Relaxed structures: Pm-3m Ca3SnO(100) on Fm-3m SrTe(100)

2 cells of Ca3SnO(100) on 2 of SrTe(100), with [001] along [011]; the film is strained by −1.8% and −1.8% in the plane and +1.4% along its normal. The learned potential PET-MAD placed the film on the substrate, for up to three pairs of terminations. DFT then relaxed up to 6 Å on each side of the interface, with the rest of the substrate held and the rest of the film rigid, and the same atoms of each slab alone.

The interface (30 Ca, 10 O, 10 Sn, 12 Sr and 12 Te atoms), relaxed in r2SCAN+rVV10:
74
Lattice="4.723 0 0 0 9.446 0 0 0 57.6" pbc="T T F"
Te 0.004 0.004 7.028
Te 0.004 4.727 7.028
Sr 2.368 2.364 7.154
Sr 2.368 7.087 7.154
Sr 0.007 0.005 10.369
Te 2.365 2.365 10.412
Sr 0.007 4.728 10.369
Te 2.365 7.089 10.412
Te 0 0 13.719
Sr 2.361 2.361 13.719
Te 0 4.723 13.719
Sr 2.361 7.085 13.719
Sr 0 0 17.059
Te 2.361 2.361 17.059
Sr 0 4.723 17.059
Te 2.361 7.085 17.059
Te 4.722 0.016 20.384
Sr 2.36 2.348 20.418
Te 4.722 4.717 20.402
Sr 2.36 7.107 20.356
Sr 4.721 4.804 23.638
Te 2.359 7.066 23.688
Sr 4.721 9.355 23.723
Te 2.359 2.376 23.946
O 4.722 9.377 26.166
Ca 0 2.075 26.54
Ca 2.361 8.777 26.45
Sn 2.361 2.204 28.686
Ca 0 9.092 28.749
Ca 0 4.8 28.766
Sn 2.361 6.924 28.949
Ca 0 2.213 31.101
O 0 4.57 31.181
Ca 2.361 4.565 31.196
O 0 9.31 31.204
Ca 2.361 9.317 31.199
Ca 0 6.944 31.281
Sn 2.362 2.219 33.615
Ca 0 4.58 33.615
Sn 2.362 6.942 33.615
Ca 0 9.303 33.615
Ca 0 2.219 36.052
O 0 4.58 36.052
Ca 2.362 4.58 36.052
Ca 0 6.942 36.052
O 0 9.303 36.052
Ca 2.362 9.303 36.052
Sn 2.362 2.219 38.489
Ca 0 4.58 38.489
Sn 2.362 6.942 38.489
Ca 0 9.303 38.489
Ca 0 2.219 40.926
O 0 4.58 40.926
Ca 2.362 4.58 40.926
Ca 0 6.942 40.926
O 0 9.303 40.926
Ca 2.362 9.303 40.926
Sn 2.362 2.219 43.363
Ca 0 4.58 43.363
Sn 2.362 6.942 43.363
Ca 0 9.303 43.363
Ca 4.722 2.219 45.7
O 4.72 4.601 45.749
Ca 2.36 4.595 45.782
Ca 2.36 9.291 45.811
O 4.72 9.282 45.818
Ca 4.722 6.94 45.894
Sn 2.357 2.197 48.031
Ca 4.719 4.347 48.223
Ca 4.72 0.083 48.268
Sn 2.357 6.947 48.379
Ca 2.351 4.068 50.526
O 4.716 4.618 50.536
Ca 4.718 6.731 50.51

The strained slab of Pm-3m Ca3SnO(100) alone (30 Ca, 10 O and 10 Sn atoms), relaxed in r2SCAN+rVV10:
50
Lattice="4.723 0 0 0 9.446 0 0 0 38.4" pbc="T T F"
Ca 2.361 8.81 7.212
O 0 9.348 7.175
Ca 0 2.01 7.261
Sn 2.362 2.247 9.351
Ca 0.002 4.825 9.44
Ca 0.001 9.069 9.479
Sn 2.363 6.924 9.687
Ca 0.002 2.231 11.805
O 0.002 4.574 11.894
Ca 2.364 4.588 11.892
O 0.002 9.331 11.937
Ca 2.364 9.315 11.917
Ca 0.002 6.948 11.992
Sn 2.365 2.228 14.326
Ca 0.003 4.59 14.326
Sn 2.365 6.951 14.326
Ca 0.003 9.313 14.326
Ca 0.003 2.228 16.763
O 0.003 4.59 16.763
Ca 2.365 4.59 16.763
Ca 0.003 6.951 16.763
O 0.003 9.313 16.763
Ca 2.365 9.313 16.763
Sn 2.365 2.228 19.2
Ca 0.003 4.59 19.2
Sn 2.365 6.951 19.2
Ca 0.003 9.313 19.2
Ca 0.003 2.228 21.637
O 0.003 4.59 21.637
Ca 2.365 4.59 21.637
Ca 0.003 6.951 21.637
O 0.003 9.313 21.637
Ca 2.365 9.313 21.637
Sn 2.365 2.228 24.074
Ca 0.003 4.59 24.074
Sn 2.365 6.951 24.074
Ca 0.003 9.313 24.074
Ca 0.002 2.229 26.411
O 0.001 4.61 26.46
Ca 2.363 4.605 26.493
O 0.001 9.291 26.528
Ca 2.363 9.3 26.522
Ca 0.002 6.95 26.605
Sn 2.36 2.206 28.742
Ca 4.723 4.357 28.933
Ca 0 0.093 28.978
Sn 2.361 6.957 29.09
Ca 2.354 4.078 31.237
O 4.719 4.628 31.247
Ca 4.721 6.741 31.221
